Relaxed surfaces of MgCd2Te3 (Cc)

Miller indices refer to the conventional cell with roughly a = 8.1 Å, b = 14.0 Å, c = 8.1 Å, beta = 109.5°. A slab's termination, or an adsorbate's site, needn't be the most stable one. Unless it was free, the lattice is the bulk crystal's, which may come from another functional.

A (010) slab (8 Cd, 4 Mg and 12 Te atoms), relaxed in r2SCAN+rVV10 with the first 8 atoms held:
24
Lattice="7.946 0 0 -2.6504 7.4983 0 0 0 25.8844" pbc="T T F"
Te -0.023 2.818 11.752
Cd 2.645 3.743 11.791
Te 2.625 6.567 11.812
Cd 5.293 7.492 11.772
Mg 3.971 0.007 14.081
Te 3.954 2.788 14.107
Cd 6.612 3.747 14.074
Te -1.302 6.573 14.073
Te -0.133 2.871 7.032
Te 2.564 6.638 6.976
Mg 7.59 0.25 7.745
Cd 2.264 4.011 7.778
Mg -1.28 3.721 9.397
Cd 1.392 7.444 9.391
Te 4.035 2.786 9.531
Te -1.297 6.513 9.491
Te 0.067 2.784 16.33
Te 2.673 6.513 16.298
Mg 2.697 3.723 16.455
Cd -2.589 7.443 16.473
Cd 3.592 0.265 18.071
Cd 6.246 4.009 18.075
Te 3.837 2.904 18.841
Te -1.442 6.634 18.901

A (010) slab (8 Cd, 4 Mg and 12 Te atoms), relaxed in r2SCAN+rVV10:
24
Lattice="7.946 0 0 -2.6504 7.4983 0 0 0 25.9141" pbc="T T F"
Te -0.031 2.849 6.972
Te 2.604 6.558 6.969
Cd 7.619 0.228 7.808
Mg 2.336 3.958 7.775
Cd -1.221 3.675 9.365
Cd 1.423 7.417 9.356
Te 4.045 2.752 9.546
Te -1.254 6.506 9.618
Te 2.746 6.52 11.736
Te 0.053 2.743 11.759
Cd 2.724 3.686 11.888
Mg -2.568 7.452 11.896
Mg -1.242 3.703 14.018
Cd 1.398 7.435 14.026
Te 4.071 2.771 14.178
Te -1.273 6.492 14.155
Te 0.071 2.757 16.297
Te 2.72 6.501 16.369
Cd -2.546 7.424 16.549
Cd 2.748 3.668 16.558
Mg 3.662 0.209 18.139
Cd 6.294 3.977 18.106
Te 3.929 2.809 18.945
Te -1.356 6.598 18.942

A (33-1) slab (20 Cd, 10 Mg and 30 Te atoms), relaxed in r2SCAN+rVV10 with the first 12 atoms held:
60
Lattice="7.9472 0 0 -0.0026 22.4949 0 0 0 23.6126" pbc="T T F"
Cd 2.974 0.006 11.805
Te 0.313 0.961 11.781
Mg 0.327 3.742 11.808
Te 5.665 4.711 11.812
Mg 5.634 7.492 11.813
Te 3.017 8.43 11.808
Cd 2.989 11.254 11.814
Te 0.321 12.174 11.835
Cd 0.335 14.999 11.805
Te 5.613 15.923 11.832
Cd 5.631 18.748 11.804
Te 2.964 19.677 11.778
Te 0.195 0.834 7.045
Te 5.509 4.609 6.978
Te 2.851 8.375 6.989
Te 0.237 12.119 7.014
Te 5.543 15.844 7.008
Te 2.852 19.578 7.054
Mg 2.603 10.984 7.746
Cd 7.896 3.48 7.799
Cd 5.243 7.239 7.777
Mg 7.917 14.724 7.757
Cd 5.26 18.471 7.814
Cd 2.594 22.218 7.828
Mg 6.998 0.022 9.433
Cd 4.371 3.807 9.416
Cd 1.713 7.544 9.41
Cd 7.01 11.287 9.418
Cd 4.363 15.035 9.42
Mg 1.694 18.754 9.431
Te 4.375 0.968 9.547
Te 4.319 12.196 9.504
Te 1.673 15.964 9.505
Te 7.025 19.725 9.548
Te 1.683 4.708 9.576
Te 6.973 8.451 9.572
Te 1.676 4.702 14.044
Te 6.975 8.476 14.044
Te 4.323 0.954 14.105
Te 4.376 12.236 14.074
Te 1.722 15.964 14.069
Te 6.977 19.702 14.103
Cd 7.017 0.045 14.189
Cd 4.365 3.793 14.193
Cd 1.71 7.539 14.197
Mg 6.993 11.265 14.19
Mg 4.345 15.027 14.196
Cd 1.721 18.802 14.204
Cd 7.9 3.477 15.834
Cd 5.254 7.232 15.824
Cd 2.605 10.983 15.801
Cd 7.883 14.73 15.796
Mg 5.259 18.498 15.863
Mg 2.615 22.239 15.872
Te 0.232 0.843 16.616
Te 5.505 4.601 16.63
Te 2.858 8.356 16.622
Te 0.198 12.091 16.567
Te 5.494 15.876 16.56
Te 2.895 19.633 16.608

A (101) slab (20 Cd, 10 Mg and 30 Te atoms), relaxed in r2SCAN+rVV10 with the first 12 atoms held:
60
Lattice="12.9811 0 0 0 13.7656 0 0 0 23.6129" pbc="T T F"
Mg 3.253 1.142 11.814
Cd 9.744 1.149 11.803
Te 1.647 3.411 11.802
Te 8.137 3.471 11.802
Cd 3.254 5.734 11.803
Mg 9.744 5.741 11.814
Te 1.612 8.033 11.833
Te 8.116 7.999 11.78
Cd 3.246 10.334 11.803
Cd 9.737 10.315 11.803
Te 1.626 12.65 11.78
Te 8.102 12.615 11.833
Te 7.984 3.419 6.989
Te 1.494 3.464 6.989
Te 1.493 8.002 6.993
Te 7.937 8.032 7.043
Te 1.446 12.616 7.043
Te 7.984 12.646 6.993
Cd 2.773 1.151 7.795
Mg 9.295 1.15 7.755
Mg 2.805 5.733 7.755
Cd 9.264 5.732 7.795
Cd 2.773 10.317 7.795
Cd 9.264 10.332 7.795
Cd 0.074 3.438 9.407
Cd 6.565 3.445 9.407
Cd 0.08 8.023 9.41
Mg 6.539 8.023 9.436
Mg 0.049 12.625 9.436
Cd 6.57 12.626 9.41
Te 11.397 1.126 9.507
Te 4.907 5.757 9.507
Te 4.933 10.305 9.535
Te 11.424 10.343 9.535
Te 4.9 1.152 9.575
Te 11.39 5.73 9.575
Te 4.909 1.125 14.046
Te 11.399 5.758 14.046
Te 11.399 1.156 14.098
Te 4.908 5.726 14.098
Te 4.936 10.347 14.072
Te 11.426 10.302 14.072
Cd 6.574 3.428 14.199
Cd 0.083 3.455 14.199
Mg 0.05 8.021 14.194
Cd 6.574 8.027 14.19
Cd 0.083 12.622 14.19
Mg 6.54 12.628 14.194
Cd 2.786 1.15 15.833
Cd 9.276 5.733 15.833
Cd 2.779 10.314 15.814
Cd 9.27 10.335 15.814
Mg 9.304 1.151 15.856
Mg 2.813 5.732 15.856
Te 7.989 3.42 16.621
Te 1.499 3.463 16.621
Te 1.476 7.999 16.559
Te 7.97 8.034 16.625
Te 1.479 12.614 16.625
Te 7.967 12.65 16.559

A (13-3) slab (20 Cd, 10 Mg and 30 Te atoms), relaxed in r2SCAN+rVV10 with the first 12 atoms held:
60
Lattice="13.7635 0 0 4.5845 12.9803 0 0 0 23.6183" pbc="T T F"
Cd 1.728 4.064 11.807
Cd 6.305 4.072 11.807
Mg 10.899 4.053 11.804
Te 4.012 5.726 11.806
Te 8.635 5.667 11.811
Te 13.166 5.669 11.804
Cd 15.488 10.549 11.816
Cd 6.312 10.556 11.806
Mg 10.892 10.551 11.798
Te 8.63 12.172 11.837
Te 13.167 12.155 11.807
Te 17.779 12.2 11.781
Te 8.596 5.816 6.992
Te 13.193 5.829 6.985
Te 8.627 12.308 6.994
Te 13.175 12.304 6.992
Te 17.776 12.357 7.037
Te 4.046 5.847 7.056
Mg 10.899 10.992 7.738
Cd 1.735 4.536 7.799
Mg 6.318 4.516 7.755
Cd 10.899 4.516 7.787
Cd 6.312 11.031 7.794
Cd 15.484 11.022 7.802
Cd 4.03 0.733 9.421
Cd 8.605 0.742 9.411
Mg 13.19 0.779 9.422
Cd 8.615 7.234 9.413
Cd 13.178 7.239 9.413
Mg 4.02 7.259 9.429
Te 1.714 2.376 9.538
Te 6.315 2.42 9.511
Te 6.297 8.874 9.537
Te 10.894 8.93 9.535
Te 15.503 8.866 9.545
Te 10.916 2.394 9.573
Te 10.901 8.911 14.041
Te 1.738 2.381 14.078
Te 6.292 2.382 14.072
Te 10.895 2.445 14.074
Te 6.29 8.867 14.074
Te 15.501 8.889 14.11
Mg 4.015 0.769 14.185
Cd 8.617 0.75 14.199
Cd 13.176 0.751 14.2
Cd 8.613 7.237 14.212
Cd 13.187 7.235 14.202
Mg 4.007 7.259 14.177
Cd 1.716 4.536 15.82
Cd 6.315 4.538 15.816
Cd 6.302 11.025 15.815
Cd 10.899 11.041 15.819
Mg 10.895 4.507 15.873
Mg 15.478 10.991 15.859
Te 8.624 5.818 16.63
Te 13.169 5.819 16.623
Te 4.015 5.866 16.569
Te 13.218 12.315 16.62
Te 17.748 12.307 16.611
Te 8.595 12.357 16.579
